Relaxed point defects in B4C (Cm)

Each is one defect in a periodic cell, named by the atoms that it adds and removes. Nearby atoms may have rearranged, and its site needn't be the most stable one. Unless it was free, the lattice is the bulk crystal's, which may come from another functional.

One interstitial Al atom (AlB96C24, charge -1), loosely relaxed in r2SCAN:
121
Lattice="-4.8624 0 8.8413 -8.7532 -5.5942 -0.0008 8.7532 -5.5942 0.0008" pbc="T T T"
B -4.393 -8.39 0.035
C -2.655 -8.399 0.007
C -7.043 -5.607 0.006
B 0.02 -5.604 0.021
B 8.714 -5.609 0.006
B 3.959 -8.474 0.169
B 5.091 -6.973 0.435
B 0.85 -4.161 0.55
B 5.217 -4.225 0.539
B 0.825 -9.775 0.567
B -3.521 -6.985 0.551
B 0.882 -7.049 0.559
B -3.685 -4.314 0.606
B 0.868 -1.431 0.553
B -2.067 -3.866 1.323
B -1.922 -2.002 1.26
B -2.02 -9.307 1.365
B -2.005 -7.509 1.367
B -6.384 -6.503 1.393
B 2.37 -6.469 1.394
B -6.442 -4.733 1.431
B 2.359 -4.68 1.365
B -0.609 -10.31 1.461
B -4.959 -7.486 1.478
B 3.77 -7.457 1.515
B -0.557 -6.535 1.467
B -0.589 -4.752 1.48
B 3.788 -3.698 1.471
B -0.574 -0.947 1.499
B -5.094 -3.758 1.568
B -3.42 -1.413 2.217
B 0.902 -9.789 2.31
B -3.442 -6.988 2.304
B 0.951 -7.02 2.305
B -3.474 -4.276 2.309
B 0.927 -4.165 2.302
B 5.309 -4.23 2.292
B 0.942 -1.435 2.309
B -2.567 -2.836 2.727
B -2.57 -8.402 2.815
B -6.967 -5.613 2.845
B 1.811 -5.574 2.82
B -4.362 -8.395 2.95
B -8.739 -5.61 2.931
B 0.032 -5.605 2.938
B -4.371 -2.846 2.907
C 1.085 -8.402 3.121
C -3.313 -5.64 3.149
C 5.493 -5.636 3.083
C 1.086 -2.801 3.138
B 4.14 -5.569 3.5
B -0.283 -2.788 3.52
B -0.266 -8.38 3.568
B -4.656 -5.608 3.601
C -1.617 -2.798 4.043
C -1.598 -8.388 4.097
C -5.996 -5.588 4.118
C 2.816 -5.541 4.06
C -5.075 -8.367 4.444
B 1.993 -8.365 4.4
C -9.441 -5.598 4.408
B -2.418 -5.598 4.437
C -0.688 -5.581 4.411
C -5.032 -2.809 4.382
B -2.417 -0.007 4.406
B -6.804 -8.378 4.466
B -1.56 -9.755 4.944
B 2.905 -6.918 4.881
B -1.544 -4.149 4.935
B -1.536 -1.442 4.928
B -1.54 -7.02 4.96
B -5.934 -6.934 5.009
B -5.896 -4.237 4.97
B 2.833 -4.209 4.984
B -4.343 -1.896 5.701
B -3.023 -10.292 5.84
B -4.431 -9.267 5.809
B -4.427 -7.457 5.832
B 1.473 -7.404 5.776
B -8.784 -6.507 5.781
B -0.015 -6.459 5.778
B -8.802 -4.716 5.777
B -2.971 -4.682 5.85
B -0.03 -4.672 5.776
B -4.374 -3.702 5.758
B -7.296 -3.647 5.834
B -2.966 -0.91 5.826
B -7.368 -7.473 5.896
B -2.992 -6.482 5.876
B 1.389 -3.689 5.89
B 3.065 -6.852 6.59
B -5.865 -9.8 6.749
B -1.548 -9.804 6.68
B -1.479 -6.977 6.691
B -5.796 -4.189 6.742
B -1.474 -4.162 6.697
B -1.485 -1.435 6.689
B -5.903 -6.914 6.787
B -9.359 -5.635 7.227
B -0.577 -5.562 7.239
B -4.854 -2.756 7.16
B -6.534 -2.59 7.248
B -4.966 -8.367 7.264
B -11.181 -5.612 7.331
B -2.394 -5.585 7.335
B -6.781 -8.381 7.368
C -1.43 -8.385 7.422
C 2.986 -5.573 7.514
C -1.351 -2.792 7.53
C -5.825 -5.525 7.63
Al -8.341 -3.3 7.623
B 1.663 -6.04 8.132
B -2.674 -2.803 8.05
B -2.593 -8.481 8.271
B -7.068 -5.229 8.481
C -4.017 -2.792 8.53
C -7.174 -1.941 8.531
C -4.018 -8.413 8.559
C -8.5 -5.646 8.551
C 0.284 -5.529 8.557
C -3.124 -5.595 8.837

One interstitial Al atom (AlB96C24, charge -3), loosely relaxed in r2SCAN:
121
Lattice="-4.8624 0 8.8413 -8.7532 -5.5942 -0.0008 8.7532 -5.5942 0.0008" pbc="T T T"
C -2.66 -8.417 0.02
B -0.059 -5.581 0.026
B 8.719 -5.602 0.006
B 4.349 -2.832 0.054
B 3.838 -8.403 0.161
B 5.088 -6.983 0.439
B 0.84 -4.169 0.548
B 5.217 -4.247 0.545
B 0.872 -1.43 0.546
B 0.837 -9.761 0.56
B -3.542 -7.034 0.565
B 0.854 -7.031 0.557
B -3.592 -4.407 0.607
B -1.916 -2.013 1.265
B -2.017 -9.32 1.37
B -2.013 -7.519 1.375
B -6.379 -6.519 1.389
B 2.362 -6.467 1.414
B -6.41 -4.744 1.407
B 2.354 -4.692 1.37
B -2.037 -3.883 1.404
B -0.596 -10.312 1.463
B -4.963 -7.526 1.495
B 3.763 -7.44 1.526
B -0.578 -6.521 1.47
B -0.585 -4.729 1.513
B -5.01 -3.819 1.52
B 3.787 -3.729 1.485
B -0.566 -0.95 1.503
B -3.409 -1.421 2.211
B -3.445 -7.015 2.314
B 0.939 -7.014 2.303
B -3.48 -4.285 2.325
B 5.312 -4.252 2.298
B -7.827 -4.194 2.299
B 0.934 -4.167 2.303
B 0.949 -1.436 2.303
B -2.56 -2.857 2.734
B -2.566 -8.422 2.822
B -6.954 -5.614 2.833
B 1.808 -5.569 2.825
B -8.727 -5.614 2.928
B 0.038 -5.601 2.943
B -4.353 -2.827 2.895
B -4.363 -8.414 2.961
C 1.094 -8.401 3.115
C 5.497 -5.65 3.085
C 1.089 -2.798 3.139
C -3.306 -5.666 3.16
B 4.143 -5.594 3.507
B -0.292 -2.795 3.485
B -0.25 -8.392 3.58
B -4.649 -5.577 3.59
C -1.586 -8.399 4.099
C -5.991 -5.582 4.108
C 2.819 -5.528 4.06
C -1.61 -2.802 4.053
C -9.448 -5.617 4.396
B -2.409 -5.607 4.438
C -0.682 -5.581 4.414
B -6.73 -2.767 4.387
C -5.002 -2.771 4.358
B -2.413 -0.016 4.407
B -6.811 -8.37 4.474
C -5.081 -8.364 4.451
B -1.523 -9.777 4.949
B 2.912 -6.91 4.872
B -1.536 -4.153 4.933
B -1.531 -1.443 4.929
B -1.533 -7.027 4.961
B -5.94 -6.922 5.014
B -5.896 -4.22 4.956
B 2.836 -4.201 4.989
B -4.363 -3.693 5.726
B -4.334 -1.876 5.67
B -3.01 -10.285 5.841
B -4.426 -9.254 5.815
B -4.438 -7.442 5.839
B 1.482 -7.413 5.776
B -8.784 -6.491 5.793
B -0.009 -6.464 5.781
B -8.771 -4.712 5.811
B -2.967 -4.679 5.837
B -0.027 -4.676 5.78
B -7.28 -3.644 5.829
B -2.966 -0.908 5.811
B -7.377 -7.467 5.902
B -2.992 -6.481 5.875
B 1.39 -3.685 5.896
B 3.079 -6.851 6.581
B -1.481 -6.989 6.685
B -10.281 -4.221 6.683
B -5.751 -4.174 6.698
B -1.476 -4.169 6.695
B -1.495 -1.439 6.686
B -5.862 -9.789 6.755
B -5.927 -6.877 6.804
B -4.846 -2.748 7.139
B -0.582 -5.569 7.24
B -6.512 -2.592 7.222
B -4.972 -8.348 7.27
B -9.387 -5.656 7.277
B -11.19 -5.619 7.317
B -2.402 -5.589 7.334
B -6.784 -8.374 7.376
C -1.439 -8.396 7.398
C 2.988 -5.566 7.514
C -1.353 -2.805 7.536
C -5.892 -5.46 7.624
Al -8.337 -3.242 7.668
B -2.677 -2.805 8.045
B 1.673 -6.052 8.141
B -2.567 -8.401 8.345
B -7.296 -4.996 8.273
C -4.018 -2.793 8.525
C -7.149 -1.945 8.538
C -4.026 -8.394 8.556
C -8.568 -5.759 8.603
C 0.285 -5.545 8.554
C -11.905 -5.608 8.837
C -3.152 -5.6 8.837

One interstitial Al atom (AlB96C24, charge -2, atomic moments summing to 0.6 μB), loosely relaxed in r2SCAN:
121
Lattice="-4.8624 0 8.8413 -8.7532 -5.5942 -0.0008 8.7532 -5.5942 0.0008" pbc="T T T"
C -2.658 -8.403 0.018
C -7.044 -5.611 0.005
B -0.026 -5.591 0.021
B 8.717 -5.606 0.007
B 4.354 -2.814 0.046
B 3.935 -8.474 0.164
B 5.099 -6.984 0.433
B 0.842 -4.166 0.55
B 5.217 -4.235 0.543
B 0.83 -9.771 0.565
B -3.544 -7.005 0.561
B 0.869 -7.039 0.554
B -3.667 -4.36 0.61
B 0.867 -1.432 0.553
B -1.921 -2.005 1.263
B -2.022 -9.311 1.371
B -2.014 -7.511 1.373
B -6.386 -6.514 1.396
B 2.366 -6.471 1.397
B -6.432 -4.741 1.426
B 2.356 -4.689 1.367
B -2.06 -3.876 1.359
B -0.605 -10.309 1.462
B -4.965 -7.512 1.489
B 3.769 -7.457 1.511
B -0.57 -6.528 1.465
B -0.59 -4.739 1.495
B 3.785 -3.717 1.478
B -0.573 -0.946 1.504
B -5.068 -3.782 1.564
B -3.415 -1.415 2.21
B 0.91 -9.788 2.307
B -3.448 -7.002 2.31
B 0.943 -7.017 2.299
B -3.48 -4.281 2.319
B 0.931 -4.169 2.303
B 5.307 -4.242 2.296
B 0.941 -1.436 2.31
B -2.565 -2.845 2.725
B -2.572 -8.411 2.82
B -6.964 -5.614 2.844
B 1.811 -5.575 2.819
B -8.735 -5.609 2.933
B 0.035 -5.604 2.938
B -4.365 -2.834 2.9
B -4.367 -8.405 2.957
C 1.089 -8.4 3.117
C 5.497 -5.644 3.083
C 1.087 -2.801 3.141
C -3.311 -5.653 3.157
B 4.143 -5.573 3.497
B -0.287 -2.791 3.508
B -0.26 -8.383 3.569
B -4.653 -5.6 3.601
C -1.616 -2.801 4.045
C -1.592 -8.393 4.097
C -5.994 -5.587 4.115
C 2.819 -5.532 4.058
C -9.441 -5.605 4.408
B -2.411 -5.602 4.438
C -0.682 -5.58 4.412
B -6.744 -2.767 4.391
C -5.016 -2.786 4.366
B -2.414 -0.012 4.406
B -6.805 -8.375 4.471
C -5.076 -8.365 4.452
B -1.545 -9.765 4.945
B 2.913 -6.911 4.873
B -1.538 -4.151 4.936
B -1.533 -1.444 4.93
B -1.535 -7.023 4.959
B -5.937 -6.928 5.015
B -5.889 -4.226 4.959
B 2.836 -4.205 4.989
B -4.362 -3.694 5.735
B -4.335 -1.883 5.681
B -3.019 -10.289 5.837
B -4.429 -9.258 5.815
B -4.433 -7.446 5.841
B 1.482 -7.409 5.775
B -8.786 -6.502 5.793
B -0.01 -6.461 5.779
B -8.788 -4.717 5.791
B -2.966 -4.681 5.844
B -0.027 -4.674 5.78
B -7.28 -3.644 5.821
B -2.966 -0.908 5.817
B -7.372 -7.471 5.901
B -2.99 -6.483 5.876
B 1.392 -3.687 5.895
B 3.076 -6.848 6.582
B -1.539 -9.81 6.681
B -1.477 -6.984 6.689
B -5.763 -4.181 6.711
B -1.474 -4.167 6.699
B -1.493 -1.437 6.689
B -5.861 -9.791 6.756
B -5.918 -6.89 6.801
B -4.841 -2.752 7.144
B -0.578 -5.568 7.24
B -6.509 -2.587 7.232
B -4.966 -8.354 7.271
B -11.191 -5.614 7.323
B -9.381 -5.645 7.255
B -2.398 -5.589 7.334
B -6.784 -8.374 7.375
C -1.423 -8.392 7.413
C 2.99 -5.568 7.513
C -1.353 -2.799 7.533
C -5.861 -5.483 7.626
Al -8.314 -3.284 7.638
B 1.672 -6.044 8.135
B -2.674 -2.805 8.052
B -2.566 -8.465 8.308
B -7.211 -5.065 8.344
C -4.017 -2.792 8.528
C -7.15 -1.943 8.531
C -4.01 -8.407 8.559
C -8.556 -5.708 8.586
C 0.287 -5.538 8.556
C -3.141 -5.596 8.836

One interstitial Al atom (AlB96C24, atomic moments summing to 0.6 μB), loosely relaxed in r2SCAN:
121
Lattice="-4.8624 0 8.8413 -8.7532 -5.5942 -0.0008 8.7532 -5.5942 0.0008" pbc="T T T"
B -4.38 -8.385 0.019
B 0.012 -5.61 0.015
B 5.309 -6.933 0.421
B 0.88 -9.746 0.528
B 0.894 -7.033 0.54
B -3.513 -6.94 0.54
B -3.51 -4.224 0.477
B 0.878 -4.154 0.528
B 5.249 -4.223 0.542
B 0.891 -1.426 0.527
B -1.941 -1.881 1.243
B 3.844 -7.412 1.277
B 2.401 -6.462 1.342
B -6.369 -4.687 1.346
B -1.973 -3.703 1.286
B -0.573 -10.267 1.423
B -2.011 -9.289 1.367
B -4.951 -7.474 1.448
B -1.995 -7.482 1.365
B -6.367 -6.489 1.357
B -0.555 -6.512 1.448
B -0.563 -4.698 1.424
B 2.384 -4.674 1.363
B -4.952 -3.665 1.368
B -0.547 -0.894 1.403
B 3.805 -3.694 1.453
B 5.426 -6.881 2.129
B -3.432 -4.183 2.207
B 0.944 -9.76 2.276
B -3.444 -6.954 2.295
B 0.973 -7.019 2.287
B 0.933 -4.168 2.281
B 5.293 -4.236 2.311
B 0.936 -1.419 2.272
B -2.51 -2.74 2.65
B -4.372 -2.601 2.677
B -2.555 -8.389 2.807
B -6.954 -5.6 2.801
B 1.835 -5.57 2.819
B -4.36 -8.396 2.93
B -8.745 -5.592 2.887
B 0.032 -5.606 2.899
C 1.117 -8.396 3.105
C 5.368 -5.619 3.077
C -3.36 -5.522 3.144
C 1.031 -2.789 3.122
B -0.209 -8.416 3.632
B -4.735 -5.643 3.607
B -0.318 -2.822 3.575
B 4.019 -6.078 3.675
C -1.582 -8.406 4.08
C -6.056 -5.667 4.111
C 2.706 -5.491 4.136
C -1.671 -2.801 4.086
C -4.918 -2.009 4.053
Al -3.612 -3.507 4.343
C -5.088 -8.393 4.414
C -9.468 -5.607 4.375
B -2.423 -5.63 4.45
C -0.693 -5.611 4.393
B 6.267 -5.611 4.39
B -6.647 -2.814 4.363
B 1.918 -2.793 4.447
B -1.571 -9.78 4.926
B 2.81 -4.195 4.941
B -1.558 -1.411 4.949
B -1.547 -7.067 4.951
B -5.957 -6.988 4.972
B 2.662 -6.833 4.959
B -5.885 -4.302 4.988
B -1.521 -4.204 4.98
B -8.797 -4.716 5.741
B -4.376 -1.963 5.71
B -3.015 -10.29 5.842
B -4.433 -9.296 5.769
B -4.437 -7.503 5.783
B 1.376 -7.543 5.829
B -8.802 -6.511 5.773
B -0.03 -6.525 5.757
B -0.023 -4.711 5.773
B -7.357 -3.752 5.84
B -7.388 -7.496 5.885
B -2.987 -6.544 5.876
B 1.38 -3.703 5.876
B -3 -0.918 5.883
B -2.971 -4.773 5.994
B -4.451 -3.878 6.004
B -1.486 -9.786 6.666
B -5.872 -6.992 6.719
B -1.465 -7.041 6.691
B -5.912 -4.295 6.748
B -1.45 -4.19 6.727
B 2.897 -4.226 6.698
B -5.819 -1.397 6.659
B -1.484 -1.431 6.699
B -4.988 -8.401 7.228
B -9.369 -5.602 7.203
B -0.574 -5.609 7.21
B -5.011 -2.834 7.247
B -11.154 -5.595 7.324
B -6.769 -2.842 7.307
B -6.787 -8.404 7.353
B -2.356 -5.638 7.375
C -1.349 -8.417 7.48
C 3.069 -5.62 7.501
C -1.36 -2.808 7.532
C -5.751 -5.66 7.579
B 1.727 -5.563 7.945
B -2.688 -8.406 7.979
B -7.096 -5.597 8
B -2.709 -2.787 8.004
C -4.019 -8.386 8.507
C -8.439 -5.592 8.499
C 0.391 -5.553 8.463
C -4.044 -2.782 8.519
C -7.512 -8.379 8.839
B -0.464 -8.381 8.77
B -13.595 -5.588 8.828
C -11.868 -5.59 8.819
C -3.122 -5.585 8.832
C -7.483 -2.807 8.756

One interstitial Al atom (AlB96C24, charge +2, atomic moments summing to 0.6 μB), loosely relaxed in r2SCAN:
121
Lattice="-4.8624 0 8.8413 -8.7532 -5.5942 -0.0008 8.7532 -5.5942 0.0008" pbc="T T T"
B 0.867 -9.749 0.518
B -3.51 -6.962 0.511
B 0.868 -7.033 0.519
B 5.192 -6.929 0.492
B -3.559 -4.259 0.49
B 0.9 -4.164 0.515
B 5.246 -4.228 0.512
B 0.904 -1.43 0.514
B -2 -9.291 1.333
B -2 -7.495 1.33
B -6.354 -6.491 1.341
B 2.369 -6.495 1.341
B -6.384 -4.695 1.338
B 2.398 -4.699 1.343
B -2.098 -3.723 1.285
B -2.099 -1.875 1.283
B -0.577 -10.267 1.428
B -4.944 -7.485 1.428
B 3.774 -7.481 1.417
B -0.578 -6.514 1.431
B -0.564 -4.723 1.423
B -4.979 -3.706 1.417
B 3.809 -3.702 1.432
B -0.562 -0.869 1.427
B 0.938 -9.757 2.271
B -7.752 -6.99 2.304
B -3.431 -6.971 2.26
B 0.94 -7.024 2.272
B 5.269 -6.951 2.265
B -3.483 -4.237 2.263
B 0.998 -4.196 2.308
B 5.323 -4.217 2.261
Al -0.592 -2.798 2.329
B -2.549 -8.39 2.779
B -6.925 -5.572 2.802
B 1.827 -5.614 2.803
B -2.652 -2.796 2.804
B -4.336 -8.391 2.902
B -8.734 -5.57 2.914
B 0.02 -5.618 2.918
B -4.408 -2.798 2.896
C 1.064 -8.391 3.095
C -3.314 -5.597 3.085
C 5.439 -5.592 3.087
C 1.085 -2.793 3.192
B -0.275 -8.389 3.586
B -4.649 -5.609 3.586
B 4.104 -5.577 3.587
C -1.616 -8.39 4.076
C -5.987 -5.587 4.088
C 2.766 -5.6 4.089
C -1.622 -2.796 4.065
B -0.069 -2.788 4.341
B -6.697 -8.392 4.414
C -5.026 -8.389 4.399
B 1.933 -8.392 4.418
C -9.463 -5.581 4.383
B -2.449 -5.595 4.41
C -0.711 -5.603 4.386
B 6.306 -5.594 4.41
C -5.096 -2.795 4.394
B -1.566 -9.752 4.935
B -1.564 -7.03 4.935
B 2.81 -6.958 4.947
B -5.942 -4.229 4.945
B -1.599 -4.154 4.935
B -1.596 -1.441 4.935
B -5.923 -6.938 4.959
B 2.83 -4.251 4.96
B -8.819 -6.525 5.716
B -8.808 -4.698 5.748
B -0.064 -4.668 5.717
B -4.406 -9.291 5.775
B -7.362 -7.491 5.833
B -4.404 -7.495 5.773
B 1.363 -7.479 5.844
B -0.055 -6.494 5.754
B -3.022 -4.689 5.848
B -7.39 -3.708 5.845
B -4.438 -3.699 5.765
B 1.389 -3.7 5.837
B -4.438 -1.899 5.763
B -3.003 -10.28 5.852
B -3.004 -6.503 5.856
B -3.021 -0.906 5.851
B -1.485 -9.77 6.678
B -5.841 -6.964 6.699
B -1.485 -7.013 6.679
B 2.88 -6.97 6.693
B -5.873 -4.218 6.691
B -1.507 -4.168 6.683
B 2.915 -4.225 6.7
B -1.508 -1.428 6.684
B -4.989 -8.391 7.217
B -9.364 -5.609 7.187
B -0.612 -5.582 7.189
B -5.001 -2.797 7.212
B -6.8 -8.393 7.314
B -11.157 -5.6 7.315
B -2.403 -5.59 7.317
B -6.802 -2.797 7.306
C -1.368 -8.393 7.491
C -5.731 -5.587 7.52
C 3.024 -5.601 7.521
C -1.363 -2.798 7.508
B -2.731 -8.389 7.918
B -7.084 -5.613 7.964
B 1.669 -5.576 7.963
B -2.705 -2.798 7.979
C -4.043 -8.39 8.508
C -8.424 -5.608 8.478
C 0.33 -5.58 8.48
C -4.043 -2.797 8.508
C -7.516 -8.392 8.801
B -0.524 -8.392 8.814
C -11.877 -5.591 8.812
B -4.859 -5.594 8.828
C -3.124 -5.594 8.814
C -7.558 -2.796 8.774
B -0.497 -2.799 8.832
B -4.858 -0.003 8.828

One interstitial Zn atom (B96C24Zn), loosely relaxed in r2SCAN:
121
Lattice="-4.8624 0 8.8413 -8.7532 -5.5942 -0.0008 8.7532 -5.5942 0.0008" pbc="T T T"
B 0.018 -5.616 0.018
B 4.373 -2.802 0.014
B 5.297 -6.947 0.438
B 0.88 -9.746 0.529
B -3.515 -6.957 0.536
B 0.895 -7.04 0.541
B -3.503 -4.239 0.488
B 0.877 -4.16 0.52
B 5.239 -4.24 0.545
B 0.895 -1.428 0.516
B 3.849 -7.442 1.301
B -6.36 -6.49 1.345
B 2.404 -6.478 1.349
B -6.366 -4.69 1.341
B 2.385 -4.687 1.349
B -1.98 -3.718 1.293
B -1.949 -1.89 1.251
B -0.57 -10.277 1.428
B -2.017 -9.313 1.367
B -4.949 -7.485 1.443
B -2 -7.503 1.357
B -0.559 -6.52 1.447
B -0.562 -4.701 1.423
B -4.943 -3.688 1.381
B 3.798 -3.704 1.448
B -0.545 -0.904 1.405
B 5.407 -6.917 2.145
B -3.428 -4.218 2.23
B 0.951 -9.762 2.277
B -3.441 -6.973 2.288
B 0.966 -7.021 2.287
B 5.272 -4.26 2.317
B 0.942 -4.17 2.268
B 0.952 -1.419 2.261
B -2.5 -2.765 2.659
B -4.353 -2.679 2.703
B -2.566 -8.409 2.797
B -6.939 -5.599 2.794
B 1.821 -5.57 2.815
B -4.362 -8.403 2.921
B -8.733 -5.597 2.887
B 0.029 -5.604 2.897
C 1.107 -8.395 3.116
C 5.325 -5.655 3.099
C -3.335 -5.578 3.116
C 1.096 -2.791 3.095
B -0.242 -2.804 3.543
B -0.236 -8.408 3.59
B -4.686 -5.576 3.632
B 3.94 -6.099 3.655
C -5.059 -2.056 4.027
C -1.592 -8.407 4.069
C -6.029 -5.643 4.094
C 2.672 -5.464 4.141
C -1.573 -2.786 4.061
B -6.819 -8.371 4.442
C -5.079 -8.385 4.412
C -9.47 -5.598 4.369
B -2.418 -5.639 4.423
C -0.688 -5.618 4.39
B 6.255 -5.611 4.39
B -6.642 -2.782 4.367
Zn -3.463 -3.207 4.537
B -1.575 -9.774 4.917
B -1.54 -7.064 4.941
B 2.811 -4.175 4.943
B -1.537 -1.402 4.938
B -5.941 -6.97 4.963
B 2.673 -6.785 4.977
B -5.905 -4.336 5.03
B -1.497 -4.214 4.958
B -8.804 -4.697 5.72
B -3.013 -10.281 5.84
B -4.431 -9.292 5.767
B -4.429 -7.5 5.777
B -8.795 -6.493 5.765
B -0.035 -6.523 5.766
B -0.019 -4.711 5.775
B -7.342 -3.739 5.807
B -4.457 -1.862 5.754
B -7.381 -7.48 5.875
B 1.376 -7.518 5.859
B -2.984 -6.543 5.861
B 1.379 -3.69 5.872
B -3.003 -0.895 5.88
B -2.972 -4.781 5.954
B -4.514 -3.956 5.978
B -1.485 -9.777 6.662
B -5.867 -6.987 6.715
B -1.467 -7.04 6.689
B 2.88 -6.978 6.701
B -1.454 -4.194 6.715
B 2.895 -4.217 6.696
B -1.478 -1.426 6.689
B -5.942 -4.292 6.773
B -4.985 -8.398 7.223
B -9.36 -5.593 7.193
B -0.58 -5.611 7.208
B -4.989 -2.841 7.211
B -6.786 -8.401 7.346
B -11.149 -5.588 7.32
B -6.774 -2.823 7.314
B -2.361 -5.634 7.362
C -1.35 -8.415 7.484
C 3.045 -5.599 7.521
C -1.356 -2.806 7.519
C -5.753 -5.666 7.591
B -2.69 -8.407 7.979
B -7.089 -5.626 8.039
B 1.706 -5.561 7.979
B -2.698 -2.798 8.008
C -4.021 -8.389 8.506
C -8.442 -5.602 8.495
C 0.367 -5.57 8.474
C -4.039 -2.789 8.503
C -7.514 -8.396 8.832
B -0.465 -8.394 8.78
B -13.595 -5.588 8.832
C -11.868 -5.586 8.812
C -3.118 -5.596 8.828
C -7.494 -2.807 8.763

One interstitial Zn atom (B96C24Zn, charge -2), loosely relaxed in r2SCAN:
121
Lattice="-4.8624 0 8.8413 -8.7532 -5.5942 -0.0008 8.7532 -5.5942 0.0008" pbc="T T T"
B 0.016 -5.61 0.016
B 4.367 -2.8 0.003
B 5.284 -6.942 0.437
B 0.889 -9.741 0.52
B 0.898 -7.039 0.532
B -3.521 -6.949 0.536
B -3.511 -4.229 0.499
B 0.876 -4.157 0.526
B 5.237 -4.235 0.536
B 0.893 -1.434 0.518
B -1.957 -1.886 1.235
B 3.84 -7.441 1.315
B 2.402 -6.479 1.349
B -6.368 -4.694 1.345
B -1.985 -3.708 1.302
B -0.569 -10.276 1.418
B -2.017 -9.303 1.36
B -4.954 -7.482 1.44
B -2.005 -7.491 1.357
B -6.374 -6.498 1.351
B -0.555 -6.52 1.436
B -0.562 -4.698 1.424
B 2.38 -4.685 1.36
B -4.95 -3.679 1.393
B 3.798 -3.7 1.445
B -0.55 -0.909 1.4
B 5.398 -6.909 2.14
B -3.439 -4.197 2.243
B 0.944 -9.772 2.272
B -3.45 -6.953 2.297
B 0.971 -7.028 2.279
B 0.937 -4.161 2.289
B 5.277 -4.247 2.309
B 0.936 -1.449 2.273
B -4.333 -2.673 2.73
B -2.5 -2.732 2.651
B -2.563 -8.397 2.793
B -6.956 -5.616 2.789
B 1.822 -5.576 2.815
B -4.359 -8.394 2.92
B -8.745 -5.609 2.877
B 0.026 -5.63 2.89
C 1.117 -8.404 3.112
C -3.363 -5.559 3.141
C 5.342 -5.635 3.088
C 1.061 -2.784 3.109
B -0.221 -8.404 3.606
B 3.984 -6.105 3.669
B -4.713 -5.496 3.7
B -0.196 -3.073 3.826
C -1.613 -2.664 3.973
C -1.586 -8.403 4.065
C -6.068 -5.667 4.1
C 2.694 -5.484 4.134
C -4.977 -2.059 4.071
B -6.811 -8.386 4.424
C -5.066 -8.388 4.417
C -0.718 -5.675 4.357
C -9.465 -5.584 4.371
B 6.259 -5.595 4.388
B -6.619 -2.807 4.362
B -2.437 -5.571 4.467
Zn -3.329 -3.293 4.646
B -1.168 -4.071 4.799
B -1.578 -9.764 4.918
B -1.554 -7.036 4.922
B 2.82 -4.188 4.94
B -1.539 -1.382 4.911
B -5.942 -6.988 4.959
B 2.675 -6.813 4.967
B -5.95 -4.339 5.018
B -8.817 -4.696 5.728
B -4.45 -1.877 5.739
B -3.011 -10.276 5.844
B -4.429 -9.298 5.777
B -4.423 -7.517 5.786
B 1.367 -7.519 5.844
B -8.797 -6.496 5.758
B -0.03 -6.493 5.751
B 0.029 -4.676 5.787
B -7.38 -3.74 5.827
B -7.373 -7.492 5.872
B -2.992 -6.579 5.884
B 1.418 -3.702 5.895
B -3.003 -0.888 5.885
B -3.095 -4.857 6.006
B -4.554 -4.014 5.987
B -1.464 -4.181 6.616
B -1.487 -9.771 6.665
B -5.868 -6.994 6.715
B -1.471 -7.042 6.687
B 2.887 -6.987 6.688
B 2.916 -4.222 6.702
B -1.487 -1.42 6.681
B -5.997 -4.298 6.773
B -4.987 -8.4 7.232
B -9.371 -5.592 7.195
B -0.599 -5.612 7.192
B -5.012 -2.852 7.2
B -6.78 -8.407 7.347
B -11.153 -5.582 7.32
B -6.803 -2.826 7.309
B -2.368 -5.626 7.355
C -1.335 -8.416 7.485
C 3.043 -5.609 7.521
C -1.36 -2.812 7.501
C -5.764 -5.675 7.593
B -2.706 -8.317 7.884
B -7.102 -5.588 8.024
B 1.695 -5.574 7.964
B -2.708 -2.81 7.968
C -4.011 -8.387 8.5
C -8.451 -5.594 8.498
C 0.357 -5.568 8.464
C -4.043 -2.795 8.488
C -7.515 -8.392 8.83
B -0.48 -8.39 8.789
B -13.594 -5.592 8.833
C -11.866 -5.583 8.813
C -3.113 -5.593 8.83
C -7.508 -2.8 8.76
